Relaxed structures: P-3m1 TiS2(0001) on P63/mmc WSe2(0001)

7 cells of TiS2(0001) on 7 of WSe2(0001), with [5-1-40] along [5-4-10]; the film is strained by −3.3% and −3.3% in the plane and +2.8% along its normal. The learned potential PET-MAD placed the film on the substrate, for up to three pairs of terminations. DFT then relaxed up to 6 Å on each side of the interface, with the rest of the substrate held and the rest of the film rigid, and the same atoms of each slab alone.

The interface (56 S, 56 Se, 28 Ti and 28 W atoms), relaxed in r2SCAN+rVV10:
168
Lattice="-1.6497 8.5719 0 -6.5986 -5.7146 0 0 0 60.48" pbc="T T F"
Se -6.592 -1.912 6.779
Se -3.293 -1.912 6.779
Se -4.942 0.946 6.779
Se -1.643 0.946 6.779
Se -6.592 3.803 6.779
Se -3.293 3.803 6.779
Se -1.643 6.66 6.779
W -6.595 -3.817 8.443
W -4.945 -0.959 8.443
W -1.646 -0.959 8.443
W -6.595 1.898 8.443
W -3.296 1.898 8.443
W -4.945 4.755 8.443
W -1.646 4.755 8.443
Se -6.595 -1.912 10.103
Se -3.296 -1.912 10.103
Se -4.945 0.945 10.103
Se -1.646 0.945 10.103
Se -6.595 3.803 10.103
Se -3.296 3.803 10.103
Se -1.646 6.66 10.103
Se -6.599 -3.81 13.419
Se -4.949 -0.952 13.419
Se -1.65 -0.952 13.419
Se -6.599 1.905 13.419
Se -3.299 1.905 13.419
Se -4.949 4.762 13.419
Se -1.65 4.762 13.419
W -6.599 -1.905 15.085
W -3.299 -1.905 15.085
W -4.949 0.952 15.085
W -1.65 0.952 15.085
W -6.599 3.81 15.085
W -3.299 3.81 15.085
W -1.65 6.667 15.085
Se -6.599 -3.81 16.752
Se -4.949 -0.952 16.752
Se -1.65 -0.952 16.752
Se -6.599 1.905 16.752
Se -3.299 1.905 16.752
Se -4.949 4.762 16.752
Se -1.65 4.762 16.752
Se -6.599 -1.905 19.961
Se -3.299 -1.905 19.961
Se -4.949 0.952 19.961
Se -1.65 0.952 19.961
Se -6.599 3.81 19.961
Se -3.299 3.81 19.961
Se -1.65 6.667 19.961
W -6.599 -3.81 21.627
W -4.949 -0.952 21.627
W -1.65 -0.952 21.627
W -6.599 1.905 21.627
W -3.299 1.905 21.627
W -4.949 4.762 21.627
W -1.65 4.762 21.627
Se -6.599 -1.905 23.293
Se -3.299 -1.905 23.293
Se -4.949 0.952 23.293
Se -1.65 0.952 23.293
Se -6.599 3.81 23.293
Se -3.299 3.81 23.293
Se -1.65 6.667 23.293
Se -6.615 -3.796 26.558
Se -4.964 -0.938 26.556
Se -1.661 -0.941 26.556
Se -6.613 1.916 26.554
Se -3.311 1.917 26.558
Se -4.965 4.772 26.556
Se -1.665 4.771 26.558
W -6.614 -1.892 28.225
W -3.314 -1.894 28.218
W -4.963 0.969 28.221
W -1.662 0.963 28.224
W -6.619 3.818 28.221
W -3.315 3.819 28.225
W -1.659 6.674 28.221
Se -6.613 -3.795 29.891
Se -4.96 -0.931 29.879
Se -1.658 -0.948 29.879
Se -6.613 1.917 29.892
Se -3.311 1.915 29.891
Se -4.973 4.772 29.88
Se -1.667 4.772 29.891
S -5.647 -4.887 33.203
S -5.182 -1.629 33.218
S -2.127 -0.39 33.218
S -7.776 0.427 33.203
S -4.715 1.64 33.203
S -1.647 2.87 33.194
S -4.231 4.915 33.218
Ti -4.478 -3.388 34.668
Ti -7.071 -1.346 34.652
Ti -4.008 -0.119 34.669
Ti -0.942 1.104 34.653
Ti -6.598 1.92 34.664
Ti -3.534 3.144 34.654
Ti -3.062 6.41 34.667
S -6.37 -3.116 36.104
S -3.301 -1.891 36.112
S -5.899 0.149 36.106
S -2.829 1.379 36.105
S -5.42 3.412 36.106
S -2.356 4.637 36.105
S -1.887 7.91 36.106
S -5.66 -4.89 39.047
S -5.188 -1.625 39.047
S -2.124 -0.4 39.047
S -4.717 1.641 39.047
S -1.653 2.865 39.047
S -4.245 4.906 39.047
S -1.182 6.131 39.047
Ti -4.481 -3.393 40.497
Ti -7.073 -1.352 40.497
Ti -4.009 -0.128 40.497
Ti -0.946 1.097 40.497
Ti -6.602 1.913 40.497
Ti -3.538 3.138 40.497
Ti -3.067 6.403 40.497
S -6.367 -3.121 41.949
S -3.303 -1.897 41.949
S -5.896 0.144 41.949
S -2.832 1.369 41.949
S -5.424 3.41 41.949
S -2.361 4.634 41.949
S -1.889 7.9 41.949
S -5.66 -4.89 44.933
S -5.188 -1.625 44.933
S -2.124 -0.4 44.933
S -4.717 1.641 44.933
S -1.653 2.865 44.933
S -4.245 4.906 44.933
S -1.182 6.131 44.933
Ti -4.481 -3.393 46.384
Ti -7.073 -1.352 46.384
Ti -4.009 -0.128 46.384
Ti -0.946 1.097 46.384
Ti -6.602 1.913 46.384
Ti -3.538 3.138 46.384
Ti -3.067 6.403 46.384
S -6.367 -3.121 47.835
S -3.303 -1.897 47.835
S -5.896 0.144 47.835
S -2.832 1.369 47.835
S -5.424 3.41 47.835
S -2.361 4.634 47.835
S -1.889 7.9 47.835
S -5.662 -4.898 50.8
S -5.191 -1.632 50.8
S -2.127 -0.408 50.8
S -4.719 1.633 50.8
S -1.655 2.857 50.8
S -4.248 4.898 50.8
S -1.184 6.123 50.8
Ti -4.485 -3.407 52.247
Ti -7.077 -1.366 52.247
Ti -4.014 -0.141 52.247
Ti -0.95 1.083 52.247
Ti -6.606 1.9 52.247
Ti -3.542 3.124 52.247
Ti -3.071 6.39 52.247
S -6.37 -3.13 53.705
S -3.306 -1.905 53.705
S -5.898 0.136 53.705
S -2.835 1.36 53.705
S -5.427 3.401 53.705
S -2.363 4.626 53.705
S -1.892 7.891 53.705

The strained slab of P-3m1 TiS2(0001) alone (56 S and 28 Ti atoms), relaxed in r2SCAN+rVV10:
84
Lattice="-1.6497 8.5719 0 -6.5986 -5.7146 0 0 0 33.6" pbc="T T F"
S -5.659 -4.89 6.537
S -5.188 -1.624 6.537
S -2.124 -0.4 6.537
S -4.716 1.641 6.537
S -1.653 2.866 6.537
S -4.245 4.906 6.537
S -1.181 6.131 6.537
Ti -4.478 -3.393 7.993
Ti -7.071 -1.352 7.993
Ti -4.007 -0.128 7.993
Ti -0.943 1.097 7.993
Ti -6.599 1.913 7.993
Ti -3.536 3.138 7.993
Ti -3.064 6.403 7.993
S -6.365 -3.121 9.441
S -3.301 -1.896 9.441
S -5.894 0.144 9.441
S -2.83 1.369 9.441
S -5.422 3.41 9.441
S -2.358 4.634 9.441
S -1.887 7.9 9.441
S -5.661 -4.889 12.405
S -5.19 -1.623 12.405
S -2.126 -0.399 12.405
S -4.718 1.642 12.405
S -1.655 2.867 12.405
S -4.247 4.907 12.405
S -1.183 6.132 12.405
Ti -4.482 -3.392 13.855
Ti -7.075 -1.351 13.855
Ti -4.011 -0.126 13.855
Ti -0.947 1.098 13.855
Ti -6.603 1.915 13.855
Ti -3.54 3.139 13.855
Ti -3.068 6.405 13.855
S -6.369 -3.12 15.307
S -3.305 -1.895 15.307
S -5.897 0.146 15.307
S -2.834 1.37 15.307
S -5.426 3.411 15.307
S -2.362 4.636 15.307
S -1.891 7.901 15.307
S -5.661 -4.889 18.291
S -5.19 -1.623 18.291
S -2.126 -0.399 18.291
S -4.718 1.642 18.291
S -1.655 2.867 18.291
S -4.247 4.907 18.291
S -1.183 6.132 18.291
Ti -4.482 -3.392 19.742
Ti -7.075 -1.351 19.742
Ti -4.011 -0.126 19.742
Ti -0.947 1.098 19.742
Ti -6.603 1.915 19.742
Ti -3.54 3.139 19.742
Ti -3.068 6.405 19.742
S -6.369 -3.12 21.193
S -3.305 -1.895 21.193
S -5.897 0.146 21.193
S -2.834 1.37 21.193
S -5.426 3.411 21.193
S -2.362 4.636 21.193
S -1.891 7.901 21.193
S -5.663 -4.897 24.158
S -5.192 -1.631 24.158
S -2.128 -0.407 24.158
S -4.721 1.634 24.158
S -1.657 2.859 24.158
S -4.249 4.9 24.158
S -1.186 6.124 24.158
Ti -4.487 -3.405 25.605
Ti -7.079 -1.364 25.605
Ti -4.015 -0.14 25.605
Ti -0.952 1.085 25.605
Ti -6.608 1.901 25.605
Ti -3.544 3.126 25.605
Ti -3.073 6.391 25.605
S -6.371 -3.128 27.063
S -3.308 -1.904 27.063
S -5.9 0.137 27.063
S -2.836 1.362 27.063
S -5.428 3.403 27.063
S -2.365 4.627 27.063
S -1.893 7.893 27.063
